Relaxed structures from a DFT study of an adlayer of C2H5 on Rh(111)

They can include metastable forms and reference structures, such as a clean host or a free molecule. Learned potentials proposed many of the starting structures, and made any amorphous part.

A slab (C12H30Rh64), relaxed in rev-vdW-DF2 with the first 32 atoms held:
106
Lattice="10.7803 0 0 -5.3901 9.336 0 0 0 25" pbc="T T F"
Rh 0 1.556 6
Rh 2.695 1.556 6
Rh 5.39 1.556 6
Rh 8.085 1.556 6
Rh -1.347 3.89 6
Rh 1.347 3.89 6
Rh 4.043 3.89 6
Rh 6.738 3.89 6
Rh -2.695 6.224 6
Rh 0 6.224 6
Rh 2.695 6.224 6
Rh 5.39 6.224 6
Rh -4.043 8.558 6
Rh -1.348 8.558 6
Rh 1.348 8.558 6
Rh 4.043 8.558 6
Rh 1.347 0.778 8.2
Rh 4.043 0.778 8.2
Rh 6.738 0.778 8.2
Rh 9.433 0.778 8.2
Rh 0 3.112 8.2
Rh 2.695 3.112 8.2
Rh 5.39 3.112 8.2
Rh 8.085 3.112 8.2
Rh -1.347 5.446 8.2
Rh 1.347 5.446 8.2
Rh 4.043 5.446 8.2
Rh 6.738 5.446 8.2
Rh -2.695 7.78 8.2
Rh 0 7.78 8.2
Rh 2.695 7.78 8.2
Rh 5.39 7.78 8.2
Rh -0.004 4.679 10.344
Rh 5.387 4.679 10.343
Rh 1.334 2.325 10.355
Rh 4.033 2.321 10.368
Rh 6.724 2.325 10.355
Rh 9.423 2.321 10.368
Rh -2.692 4.672 10.388
Rh 2.698 4.672 10.388
Rh -4.043 7.012 10.389
Rh -1.356 7.004 10.368
Rh 1.347 7.012 10.389
Rh 4.034 7.004 10.368
Rh -2.703 9.32 10.379
Rh -0.005 9.332 10.394
Rh 2.687 9.32 10.379
Rh 5.385 9.332 10.394
Rh 2.614 1.545 12.514
Rh 8.004 1.545 12.514
Rh -1.375 3.884 12.545
Rh 1.345 3.906 12.48
Rh 4.015 3.884 12.544
Rh 6.735 3.906 12.48
Rh 0.001 6.199 12.491
Rh 5.391 6.199 12.49
Rh -1.412 8.577 12.533
Rh 3.979 8.577 12.533
Rh -0.073 1.608 12.653
Rh 5.317 1.608 12.652
Rh -2.697 6.207 12.691
Rh 2.693 6.207 12.691
Rh -4.118 8.579 12.666
Rh 1.273 8.579 12.666
H -0.965 3.675 14.404
H 4.428 3.676 14.404
C -0.649 2.569 14.458
C 4.743 2.57 14.457
C 0.346 8.267 14.525
C 5.736 8.267 14.525
H -0.75 8.543 14.518
H 4.64 8.543 14.517
H 0.356 7.177 14.707
H 5.745 7.176 14.706
H 2.735 1.771 14.82
H 8.124 1.767 14.818
C -2.475 6.061 14.775
C 2.913 6.057 14.776
H 0.323 2.669 14.971
H 5.715 2.669 14.97
H -1.428 5.766 14.956
H 3.96 5.762 14.958
H 2.058 4.082 15.125
H 7.453 4.088 15.137
H -2.583 7.096 15.128
H 2.802 7.091 15.13
C 3.715 1.87 15.333
C 9.103 1.868 15.332
H 0.913 5.406 15.405
H 6.306 5.411 15.407
C 1.97 5.114 15.504
C 7.364 5.121 15.509
H 0.907 0.74 15.624
H 6.299 0.741 15.622
H 4.032 0.859 15.617
H 9.422 0.858 15.617
C -4.388 8.986 15.698
C 1.002 8.987 15.699
H -3.316 8.756 15.766
H 2.074 8.755 15.768
H 3.53 2.44 16.264
H 8.916 2.438 16.262
H 2.201 5.088 16.588
H 7.594 5.103 16.593
H -4.853 8.665 16.65
H 0.535 8.669 16.65

A slab (C12H30Rh64), relaxed in rev-vdW-DF2 with the first 32 atoms held:
106
Lattice="10.7803 0 0 -5.3901 9.336 0 0 0 25" pbc="T T F"
Rh 0 1.556 6
Rh 2.695 1.556 6
Rh 5.39 1.556 6
Rh 8.085 1.556 6
Rh -1.347 3.89 6
Rh 1.347 3.89 6
Rh 4.043 3.89 6
Rh 6.738 3.89 6
Rh -2.695 6.224 6
Rh 0 6.224 6
Rh 2.695 6.224 6
Rh 5.39 6.224 6
Rh -4.043 8.558 6
Rh -1.348 8.558 6
Rh 1.348 8.558 6
Rh 4.043 8.558 6
Rh 1.347 0.778 8.2
Rh 4.043 0.778 8.2
Rh 6.738 0.778 8.2
Rh 9.433 0.778 8.2
Rh 0 3.112 8.2
Rh 2.695 3.112 8.2
Rh 5.39 3.112 8.2
Rh 8.085 3.112 8.2
Rh -1.347 5.446 8.2
Rh 1.347 5.446 8.2
Rh 4.043 5.446 8.2
Rh 6.738 5.446 8.2
Rh -2.695 7.78 8.2
Rh 0 7.78 8.2
Rh 2.695 7.78 8.2
Rh 5.39 7.78 8.2
Rh -0.002 4.679 10.341
Rh 5.392 4.683 10.346
Rh 5.388 -0.001 10.395
Rh 1.336 2.324 10.353
Rh 4.038 2.325 10.369
Rh 6.727 2.329 10.36
Rh 9.426 2.318 10.367
Rh -2.692 4.678 10.389
Rh 2.702 4.675 10.389
Rh -4.045 7.015 10.397
Rh -1.357 7.006 10.37
Rh 1.347 7.014 10.388
Rh 4.037 7.005 10.371
Rh -2.703 9.321 10.382
Rh 2.684 9.325 10.367
Rh 5.384 9.325 10.395
Rh 8.014 1.535 12.514
Rh 2.632 1.56 12.504
Rh -1.37 3.877 12.535
Rh 1.348 3.903 12.478
Rh 4.027 3.896 12.544
Rh 6.738 3.912 12.482
Rh 0 6.198 12.489
Rh 5.39 6.24 12.51
Rh -1.393 8.577 12.531
Rh 3.985 8.554 12.523
Rh -0.074 1.59 12.637
Rh 5.326 1.611 12.657
Rh -2.699 6.205 12.701
Rh 2.694 6.207 12.695
Rh -4.099 8.6 12.684
Rh 1.285 8.577 12.67
H -0.969 3.643 14.412
H 4.457 3.671 14.41
C -0.621 2.551 14.453
C 4.765 2.564 14.468
C 0.358 8.255 14.529
H -0.736 8.535 14.524
H 0.365 7.164 14.706
H 8.201 1.646 14.842
C -2.469 5.94 14.779
C 2.843 5.99 14.78
C -4.196 8.879 14.768
H 2.747 1.823 14.871
H 0.359 2.665 14.945
H 0.987 0.601 14.969
H 5.742 2.655 14.971
H 7.602 3.889 15.011
H -1.404 5.711 14.953
H 3.887 5.705 14.982
H 1.999 4.002 15.062
H 4.55 8.199 15.116
H -3.168 8.682 15.105
H -2.656 6.936 15.201
H 2.709 7.013 15.154
C 9.181 1.799 15.339
H 6.362 5.108 15.335
H 0.834 5.31 15.346
H 5.765 6.934 15.303
C 3.739 1.879 15.357
C 7.435 4.89 15.44
C 1.892 5.025 15.461
C 5.575 8 15.472
H 6.313 0.724 15.634
H 9.565 0.808 15.608
H 4.032 0.854 15.618
C 1.02 8.97 15.703
H 2.093 8.741 15.765
H 3.601 2.439 16.301
H 8.981 2.354 16.275
H 7.65 4.821 16.526
H 2.099 4.973 16.549
H 5.588 8.175 16.567
H 0.559 8.644 16.655

A slab (C12H30Rh64), relaxed in rev-vdW-DF2 with the first 32 atoms held:
106
Lattice="10.7803 0 0 -5.3901 9.336 0 0 0 25" pbc="T T F"
Rh 0 1.556 6
Rh 2.695 1.556 6
Rh 5.39 1.556 6
Rh 8.085 1.556 6
Rh -1.347 3.89 6
Rh 1.347 3.89 6
Rh 4.043 3.89 6
Rh 6.738 3.89 6
Rh -2.695 6.224 6
Rh 0 6.224 6
Rh 2.695 6.224 6
Rh 5.39 6.224 6
Rh -4.043 8.558 6
Rh -1.348 8.558 6
Rh 1.348 8.558 6
Rh 4.043 8.558 6
Rh 1.347 0.778 8.2
Rh 4.043 0.778 8.2
Rh 6.738 0.778 8.2
Rh 9.433 0.778 8.2
Rh 0 3.112 8.2
Rh 2.695 3.112 8.2
Rh 5.39 3.112 8.2
Rh 8.085 3.112 8.2
Rh -1.347 5.446 8.2
Rh 1.347 5.446 8.2
Rh 4.043 5.446 8.2
Rh 6.738 5.446 8.2
Rh -2.695 7.78 8.2
Rh 0 7.78 8.2
Rh 2.695 7.78 8.2
Rh 5.39 7.78 8.2
Rh 1.347 2.339 10.34
Rh 6.737 2.339 10.34
Rh 4.033 2.348 10.363
Rh 9.423 2.348 10.363
Rh -2.698 4.676 10.393
Rh -0.008 4.673 10.367
Rh 2.693 4.676 10.393
Rh 5.382 4.673 10.367
Rh -1.358 6.992 10.378
Rh 1.35 6.993 10.395
Rh 4.032 6.992 10.378
Rh 6.74 6.993 10.395
Rh -2.695 9.321 10.384
Rh -0.001 9.325 10.367
Rh 2.695 9.321 10.384
Rh 5.389 9.325 10.367
Rh -0.004 1.583 12.484
Rh 2.665 1.564 12.5
Rh 5.386 1.583 12.484
Rh 8.055 1.564 12.5
Rh 1.347 3.893 12.506
Rh 6.737 3.893 12.506
Rh -0.022 6.18 12.505
Rh 5.369 6.18 12.506
Rh -1.392 8.585 12.546
Rh 3.999 8.585 12.546
Rh -4.115 8.572 12.642
Rh 1.275 8.572 12.643
Rh -1.347 3.852 12.701
Rh 4.043 3.851 12.701
Rh -2.716 6.226 12.704
Rh 2.674 6.226 12.704
C 0.173 8.527 14.447
C 5.563 8.527 14.447
H -0.965 8.698 14.408
H 4.425 8.698 14.408
C -1.065 3.453 14.752
C 4.325 3.453 14.752
C -2.665 6.468 14.795
C 2.725 6.468 14.796
H 0.254 7.496 14.817
H 5.645 7.497 14.818
H 3.566 1.407 14.926
H 8.957 1.407 14.926
H -0.002 3.194 14.889
H 5.388 3.193 14.889
H -2.845 7.535 14.98
H 2.545 7.536 14.98
H -1.619 6.265 15.074
H 3.771 6.266 15.074
H 0.598 1.217 15.175
H 5.988 1.215 15.177
H -1.217 4.436 15.216
H 4.173 4.436 15.216
H 2.363 2.653 15.29
H 7.753 2.653 15.29
H 0.719 5.736 15.291
H 6.109 5.737 15.291
C 3.429 2.403 15.384
C 8.82 2.404 15.384
C 0.687 0.171 15.498
C 6.077 0.169 15.499
H 1.993 4.543 15.509
H 7.382 4.542 15.507
C 1.768 5.611 15.601
C 7.158 5.61 15.6
H -3.642 9.32 15.721
H 1.748 9.319 15.722
H 0.122 0.057 16.443
H 5.512 0.054 16.444
H 3.648 2.294 16.465
H 9.038 2.294 16.466
H 1.823 5.873 16.676
H 7.214 5.87 16.676

A slab (C14H35Rh64), relaxed in rev-vdW-DF2 with the first 32 atoms held:
113
Lattice="10.7803 0 0 -5.3901 9.336 0 0 0 25" pbc="T T F"
Rh 0 1.556 6
Rh 2.695 1.556 6
Rh 5.39 1.556 6
Rh 8.085 1.556 6
Rh -1.347 3.89 6
Rh 1.347 3.89 6
Rh 4.043 3.89 6
Rh 6.738 3.89 6
Rh -2.695 6.224 6
Rh 0 6.224 6
Rh 2.695 6.224 6
Rh 5.39 6.224 6
Rh -4.043 8.558 6
Rh -1.348 8.558 6
Rh 1.348 8.558 6
Rh 4.043 8.558 6
Rh 1.347 0.778 8.2
Rh 4.043 0.778 8.2
Rh 6.738 0.778 8.2
Rh 9.433 0.778 8.2
Rh 0 3.112 8.2
Rh 2.695 3.112 8.2
Rh 5.39 3.112 8.2
Rh 8.085 3.112 8.2
Rh -1.347 5.446 8.2
Rh 1.347 5.446 8.2
Rh 4.043 5.446 8.2
Rh 6.738 5.446 8.2
Rh -2.695 7.78 8.2
Rh 0 7.78 8.2
Rh 2.695 7.78 8.2
Rh 5.39 7.78 8.2
Rh 6.719 2.336 10.35
Rh 2.697 0.016 10.373
Rh 5.386 0.009 10.364
Rh 10.766 0.004 10.379
Rh -1.356 2.348 10.384
Rh 1.355 2.334 10.371
Rh 4.031 2.337 10.402
Rh -2.689 4.674 10.368
Rh -0.006 4.672 10.384
Rh 2.703 4.657 10.371
Rh 5.382 4.665 10.365
Rh -4.026 7 10.367
Rh -1.346 6.997 10.379
Rh 1.341 6.996 10.374
Rh 4.056 7.003 10.387
Rh 2.702 9.328 10.371
Rh -0.013 1.549 12.502
Rh 8.059 1.563 12.527
Rh 1.366 3.912 12.503
Rh 6.738 3.893 12.473
Rh 2.677 6.24 12.508
Rh 5.391 6.248 12.536
Rh 1.344 8.526 12.499
Rh -4.054 8.583 12.502
Rh -1.364 8.555 12.502
Rh 5.42 1.546 12.621
Rh -2.732 6.234 12.641
Rh 2.7 1.544 12.682
Rh -1.336 3.876 12.651
Rh 4.048 3.909 12.671
Rh -0.025 6.237 12.659
Rh 4.023 8.552 12.714
H 7.695 1.756 14.339
C 6.554 1.59 14.405
H 5.861 6.045 14.383
H -0.302 2.159 14.469
C -0.613 3.239 14.517
C 7.006 6.073 14.467
H 0.336 3.794 14.65
H 3.4 5.495 14.638
C 2.991 1.109 14.733
C 3.571 4.4 14.664
C -0.295 6.543 14.714
H 5.42 9.165 14.736
H 3.195 0.023 14.771
H 6.239 2.553 14.841
H 2.579 3.943 14.803
H 7.248 5.041 14.784
H -0.605 7.6 14.797
C 4.345 8.918 14.762
H 3.947 1.619 14.896
H -1.167 5.927 14.942
H 9.201 0.518 14.984
H 1.369 8.831 14.961
H 1.786 6.686 15.332
H -3.846 8.07 15.347
C 6.388 0.443 15.389
C -3.497 7.06 15.594
H 5.336 0.297 15.672
C 0.84 6.252 15.671
H 4.468 6.914 15.666
H 1.052 0.961 15.771
C 2.016 1.484 15.837
H 8.395 2.819 15.759
C -1.452 3.398 15.781
H 5.472 4.474 15.771
H 1.011 5.176 15.813
H -2.428 7.125 15.832
H 1.804 2.561 15.875
C 4.454 4.072 15.858
C 4.083 7.92 15.875
H 4.533 2.992 16.044
H -1.72 4.448 15.971
H 3.017 7.833 16.111
H 6.964 0.629 16.316
H 6.76 6.744 16.515
H -0.873 3.051 16.657
H 0.616 6.677 16.67
H 2.46 1.212 16.814
H 4.01 4.515 16.771
H 4.584 8.27 16.799

A slab (C14H35Rh64), relaxed in rev-vdW-DF2 with the first 32 atoms held:
113
Lattice="10.7803 0 0 -5.3901 9.336 0 0 0 25" pbc="T T F"
Rh 0 1.556 6
Rh 2.695 1.556 6
Rh 5.39 1.556 6
Rh 8.085 1.556 6
Rh -1.347 3.89 6
Rh 1.347 3.89 6
Rh 4.043 3.89 6
Rh 6.738 3.89 6
Rh -2.695 6.224 6
Rh 0 6.224 6
Rh 2.695 6.224 6
Rh 5.39 6.224 6
Rh -4.043 8.558 6
Rh -1.348 8.558 6
Rh 1.348 8.558 6
Rh 4.043 8.558 6
Rh 1.347 0.778 8.2
Rh 4.043 0.778 8.2
Rh 6.738 0.778 8.2
Rh 9.433 0.778 8.2
Rh 0 3.112 8.2
Rh 2.695 3.112 8.2
Rh 5.39 3.112 8.2
Rh 8.085 3.112 8.2
Rh -1.347 5.446 8.2
Rh 1.347 5.446 8.2
Rh 4.043 5.446 8.2
Rh 6.738 5.446 8.2
Rh -2.695 7.78 8.2
Rh 0 7.78 8.2
Rh 2.695 7.78 8.2
Rh 5.39 7.78 8.2
Rh 2.702 0.016 10.368
Rh 5.388 0.013 10.367
Rh 10.766 0.006 10.367
Rh 1.353 2.336 10.366
Rh 4.035 2.337 10.405
Rh 6.718 2.337 10.354
Rh -1.357 2.352 10.39
Rh -2.69 4.675 10.374
Rh -0.005 4.667 10.381
Rh 2.705 4.66 10.362
Rh 5.383 4.668 10.364
Rh -4.027 7.002 10.364
Rh -1.348 6.998 10.374
Rh 1.339 6.99 10.374
Rh 4.054 7.009 10.385
Rh 2.692 9.33 10.392
Rh -0.002 1.561 12.497
Rh 8.069 1.58 12.528
Rh 1.347 3.908 12.496
Rh 6.733 3.902 12.471
Rh 2.7 6.23 12.508
Rh 5.398 6.26 12.532
Rh 1.365 8.535 12.52
Rh -4.056 8.596 12.496
Rh -1.394 8.573 12.494
Rh 5.415 1.557 12.645
Rh -0.033 6.251 12.634
Rh 2.685 1.555 12.683
Rh -1.33 3.902 12.682
Rh 4.03 3.918 12.659
Rh -2.73 6.237 12.651
Rh 4.045 8.576 12.691
H 7.623 1.872 14.359
H 5.858 6.186 14.384
C 0.17 7.291 14.433
H 1.033 8.036 14.38
C 6.481 1.818 14.455
H 3.18 5.61 14.528
C 7.003 6.106 14.458
H -0.429 2.341 14.62
C -0.742 3.408 14.642
C 3.401 4.512 14.58
H -0.727 7.928 14.602
H 6.224 2.872 14.678
H 2.421 4.019 14.719
H 3.21 0.163 14.834
C 2.94 1.229 14.754
H 0.185 3.992 14.781
H 7.159 5.064 14.787
C 4.229 8.919 14.757
H 3.857 1.805 14.908
H 5.298 9.154 14.867
H 9.064 0.513 14.956
H -3.659 8.117 15.294
H 1.294 5.811 15.601
C -3.392 7.085 15.559
H 6.916 0.084 15.717
C 6.251 0.956 15.699
H 5.258 4.724 15.743
C 0.42 6.471 15.694
H 4.462 6.958 15.691
H 2.79 7.536 15.658
H 5.217 0.596 15.786
H 0.993 0.997 15.754
C 1.923 1.577 15.826
H 1.645 2.639 15.831
H 8.242 2.967 15.829
C -1.652 3.614 15.843
C 4.262 4.267 15.813
H -2.312 7.06 15.763
C 3.835 7.854 15.763
H -2.005 4.649 15.936
H -0.448 5.847 15.931
H 4.399 3.196 16.015
H -3.914 6.837 16.503
H 6.468 1.548 16.608
H 0.591 7.139 16.559
H 3.767 4.696 16.706
H 2.361 1.356 16.82
H -1.095 3.376 16.77
H 3.952 8.251 16.79

A slab (C14H35Rh64), relaxed in rev-vdW-DF2 with the first 32 atoms held:
113
Lattice="10.7803 0 0 -5.3901 9.336 0 0 0 25" pbc="T T F"
Rh 0 1.556 6
Rh 2.695 1.556 6
Rh 5.39 1.556 6
Rh 8.085 1.556 6
Rh -1.347 3.89 6
Rh 1.347 3.89 6
Rh 4.043 3.89 6
Rh 6.738 3.89 6
Rh -2.695 6.224 6
Rh 0 6.224 6
Rh 2.695 6.224 6
Rh 5.39 6.224 6
Rh -4.043 8.558 6
Rh -1.348 8.558 6
Rh 1.348 8.558 6
Rh 4.043 8.558 6
Rh 1.347 0.778 8.2
Rh 4.043 0.778 8.2
Rh 6.738 0.778 8.2
Rh 9.433 0.778 8.2
Rh 0 3.112 8.2
Rh 2.695 3.112 8.2
Rh 5.39 3.112 8.2
Rh 8.085 3.112 8.2
Rh -1.347 5.446 8.2
Rh 1.347 5.446 8.2
Rh 4.043 5.446 8.2
Rh 6.738 5.446 8.2
Rh -2.695 7.78 8.2
Rh 0 7.78 8.2
Rh 2.695 7.78 8.2
Rh 5.39 7.78 8.2
Rh -0.002 9.333 10.348
Rh 2.684 0.006 10.386
Rh 8.09 0.005 10.377
Rh 10.762 0.01 10.372
Rh 1.348 2.335 10.363
Rh 4.034 2.339 10.382
Rh 6.746 2.331 10.361
Rh -1.355 2.352 10.383
Rh -2.685 4.674 10.378
Rh -0.011 4.672 10.389
Rh 2.691 4.651 10.389
Rh 5.388 4.657 10.369
Rh -4.025 6.989 10.376
Rh -1.351 6.995 10.38
Rh 1.342 6.997 10.369
Rh 4.048 7.005 10.371
Rh -0.018 1.546 12.487
Rh 5.387 1.562 12.492
Rh 1.381 3.917 12.528
Rh 6.756 3.872 12.497
Rh 2.698 6.237 12.508
Rh 5.385 6.205 12.497
Rh -4.059 8.564 12.525
Rh -1.359 8.551 12.497
Rh 1.367 8.563 12.499
Rh 0.016 6.265 12.63
Rh 2.702 1.538 12.658
Rh 8.037 1.544 12.655
Rh -1.323 3.889 12.662
Rh 4.077 3.89 12.693
Rh -2.706 6.227 12.682
Rh 4.049 8.528 12.674
H -0.095 2.214 14.391
C -0.276 3.329 14.396
H 0.781 3.756 14.408
H -4.718 8.472 14.434
H 6.27 5.986 14.576
C 4.951 8.671 14.553
C 3.111 0.996 14.654
C 7.734 1.528 14.73
C -3.399 6.018 14.668
C 0.062 6.673 14.676
H -2.079 9.238 14.662
H 10.279 0.406 14.784
H 4.076 1.493 14.809
C 3.948 4.202 14.769
H -0.214 7.731 14.813
H 7.698 4.985 14.887
H 3.837 5.292 14.85
H 5.788 0.588 15.044
H 7.35 2.53 14.971
H 2.967 3.766 15
H -0.795 6.073 14.984
H 2.22 6.725 14.983
H 1.762 8.792 14.969
H 8.749 1.438 15.134
C 6.846 0.456 15.315
C 1.308 6.329 15.461
H 5.971 4.18 15.602
H 1.454 5.247 15.573
H 4.566 6.805 15.657
H -3.414 7.951 15.716
H 1.213 0.823 15.752
C 2.179 1.341 15.806
H 5.131 2.63 15.757
C -0.839 3.638 15.79
C 4.989 3.718 15.761
C -3.057 6.923 15.844
C 4.489 7.893 15.776
H 1.978 2.418 15.876
H -1.914 3.44 15.862
H 3.451 8.137 16.031
H -0.668 4.679 16.083
H -1.983 6.978 16.058
H 6.902 0.447 16.424
H -0.339 3.004 16.545
H 1.265 6.763 16.48
H 5.111 8.171 16.647
H 2.656 1.044 16.761
H 4.667 3.991 16.785
H -3.546 6.523 16.753

A slab (C14H35Rh64), relaxed in rev-vdW-DF2 with the first 32 atoms held:
113
Lattice="10.7803 0 0 -5.3901 9.336 0 0 0 25" pbc="T T F"
Rh 0 1.556 6
Rh 2.695 1.556 6
Rh 5.39 1.556 6
Rh 8.085 1.556 6
Rh -1.347 3.89 6
Rh 1.347 3.89 6
Rh 4.043 3.89 6
Rh 6.738 3.89 6
Rh -2.695 6.224 6
Rh 0 6.224 6
Rh 2.695 6.224 6
Rh 5.39 6.224 6
Rh -4.043 8.558 6
Rh -1.348 8.558 6
Rh 1.348 8.558 6
Rh 4.043 8.558 6
Rh 1.347 0.778 8.2
Rh 4.043 0.778 8.2
Rh 6.738 0.778 8.2
Rh 9.433 0.778 8.2
Rh 0 3.112 8.2
Rh 2.695 3.112 8.2
Rh 5.39 3.112 8.2
Rh 8.085 3.112 8.2
Rh -1.347 5.446 8.2
Rh 1.347 5.446 8.2
Rh 4.043 5.446 8.2
Rh 6.738 5.446 8.2
Rh -2.695 7.78 8.2
Rh 0 7.78 8.2
Rh 2.695 7.78 8.2
Rh 5.39 7.78 8.2
Rh 6.744 2.334 10.349
Rh 2.689 0.014 10.377
Rh 5.384 0.004 10.36
Rh 8.09 -0.001 10.38
Rh 10.761 0.011 10.385
Rh -1.356 2.347 10.377
Rh 1.35 2.332 10.369
Rh 4.033 2.335 10.405
Rh -2.69 4.676 10.364
Rh -0.012 4.672 10.382
Rh 2.693 4.653 10.376
Rh 5.38 4.661 10.363
Rh -4.029 7 10.369
Rh -1.351 6.998 10.379
Rh 1.34 6.997 10.368
Rh 4.052 7.005 10.384
Rh -0.039 1.543 12.511
Rh 5.39 1.569 12.533
Rh 1.374 3.918 12.509
Rh 6.748 3.898 12.464
Rh 2.68 6.237 12.505
Rh 5.382 6.233 12.521
Rh -1.364 8.543 12.5
Rh 1.349 8.526 12.498
Rh -4.061 8.573 12.506
Rh 8.021 1.54 12.643
Rh -1.342 3.864 12.628
Rh 2.696 1.527 12.693
Rh 4.043 3.905 12.679
Rh -2.725 6.226 12.656
Rh -0.017 6.245 12.656
Rh 4.026 8.535 12.709
H 5.719 1.944 14.295
C 6.842 1.66 14.397
H 0.041 2.124 14.353
C -0.377 3.186 14.366
H 5.977 6.013 14.417
H 0.551 3.811 14.47
C 7.109 5.98 14.522
H -5.029 8.793 14.604
C 2.998 0.927 14.706
C 3.717 4.263 14.729
H 7.318 4.915 14.743
C -0.176 6.529 14.724
C 4.643 8.761 14.701
H -2.321 9.156 14.685
H 7.195 2.607 14.837
H 3.585 5.356 14.762
H 9.716 0.452 14.943
H 4.013 1.289 14.915
H 2.722 3.826 14.892
H -0.533 7.567 14.852
H 1.368 8.879 14.944
H -0.997 5.861 14.996
H 1.945 6.73 15.165
C 6.886 0.533 15.416
C 1.041 6.272 15.587
H -3.656 7.876 15.624
C -1.138 3.272 15.69
H 5.685 4.191 15.709
H 1.251 5.201 15.712
C -3.349 6.831 15.745
H 4.563 6.789 15.668
H 1.068 0.922 15.766
C 2.077 1.346 15.845
H 8.94 2.436 15.8
C 4.655 3.833 15.844
H -1.708 4.207 15.79
C 4.279 7.833 15.846
H 1.979 2.437 15.932
H 7.843 0.521 15.955
H 4.692 2.743 15.979
H -2.28 6.826 15.99
H 3.209 7.854 16.076
H 6.08 0.643 16.167
H -0.433 3.225 16.54
H 6.892 6.432 16.624
H 0.894 6.696 16.601
H 2.502 0.989 16.803
H 4.291 4.254 16.802
H 4.81 8.16 16.761

A slab (C16H40Rh64), relaxed in rev-vdW-DF2 with the first 32 atoms held:
120
Lattice="10.7803 0 0 -5.3901 9.336 0 0 0 25" pbc="T T F"
Rh 0 1.556 6
Rh 2.695 1.556 6
Rh 5.39 1.556 6
Rh 8.085 1.556 6
Rh -1.347 3.89 6
Rh 1.347 3.89 6
Rh 4.043 3.89 6
Rh 6.738 3.89 6
Rh -2.695 6.224 6
Rh 0 6.224 6
Rh 2.695 6.224 6
Rh 5.39 6.224 6
Rh -4.043 8.558 6
Rh -1.348 8.558 6
Rh 1.348 8.558 6
Rh 4.043 8.558 6
Rh 1.347 0.778 8.2
Rh 4.043 0.778 8.2
Rh 6.738 0.778 8.2
Rh 9.433 0.778 8.2
Rh 0 3.112 8.2
Rh 2.695 3.112 8.2
Rh 5.39 3.112 8.2
Rh 8.085 3.112 8.2
Rh -1.347 5.446 8.2
Rh 1.347 5.446 8.2
Rh 4.043 5.446 8.2
Rh 6.738 5.446 8.2
Rh -2.695 7.78 8.2
Rh 0 7.78 8.2
Rh 2.695 7.78 8.2
Rh 5.39 7.78 8.2
Rh 2.689 0.004 10.395
Rh 5.384 0.007 10.361
Rh 8.083 0.013 10.354
Rh 1.352 2.332 10.354
Rh 4.039 2.333 10.387
Rh 6.734 2.334 10.397
Rh 9.427 2.338 10.39
Rh -2.692 4.663 10.363
Rh -0.005 4.672 10.395
Rh 2.688 4.675 10.361
Rh 5.388 4.681 10.354
Rh -1.343 7 10.354
Rh 1.344 7.001 10.387
Rh 4.039 7.002 10.398
Rh 6.732 7.006 10.39
Rh -5.388 9.331 10.363
Rh -0.002 1.552 12.485
Rh 1.331 3.916 12.506
Rh 4.028 3.902 12.48
Rh 6.736 3.876 12.509
Rh -2.697 6.22 12.485
Rh 4.04 8.545 12.509
Rh -1.364 8.584 12.506
Rh 1.333 8.57 12.48
Rh 8.093 1.545 12.682
Rh 2.679 1.583 12.691
Rh 5.363 1.552 12.669
Rh -1.371 3.882 12.657
Rh 2.667 6.221 12.669
Rh 5.398 6.213 12.682
Rh -0.016 6.251 12.691
Rh -4.066 8.55 12.657
H 1.569 3.405 14.337
H 6.424 4.347 14.332
H -1.13 8.07 14.337
H 3.731 9.015 14.332
C 8.249 0.414 14.428
H 0.754 1.806 14.407
C 1.769 2.284 14.433
H 4.632 4.441 14.403
C 5.552 5.082 14.428
H -1.943 6.471 14.405
C -0.928 6.95 14.432
H 1.939 9.108 14.403
C 5.344 1.855 14.745
C -1.129 3.725 14.737
C 2.646 6.523 14.746
C -3.823 8.394 14.737
H 6.318 2.328 14.921
H 4.575 2.62 14.889
H -0.851 2.676 14.875
H -0.232 4.331 14.914
H 3.619 6.998 14.922
H -3.545 7.345 14.876
H 1.875 7.287 14.888
H -2.926 9 14.914
H 4.136 0.26 15.604
H 0.166 0.472 15.63
H 7.671 3.469 15.602
H 3.177 4.599 15.627
H 1.44 4.928 15.606
H -2.531 5.139 15.63
H 4.976 8.139 15.602
H 0.482 9.265 15.623
C 5.123 0.721 15.718
C -2.218 4.094 15.715
C 2.426 5.39 15.72
C -4.912 8.764 15.716
C 8.363 0.879 15.879
C 2.229 2.149 15.883
C 5.667 5.548 15.878
C -0.469 6.815 15.883
H 9.269 1.46 16.083
H 3.182 2.649 16.087
H 6.573 6.128 16.082
H 0.482 7.318 16.088
H 2.327 1.103 16.19
H 7.502 1.48 16.187
H -0.369 5.77 16.19
H 4.807 6.151 16.186
H 1.473 2.612 16.544
H 5.695 4.661 16.539
H -1.228 7.276 16.543
H 3.002 9.327 16.539
H 5.182 1.095 16.76
H -1.86 3.952 16.755
H 2.483 5.766 16.761
H -4.554 8.621 16.755
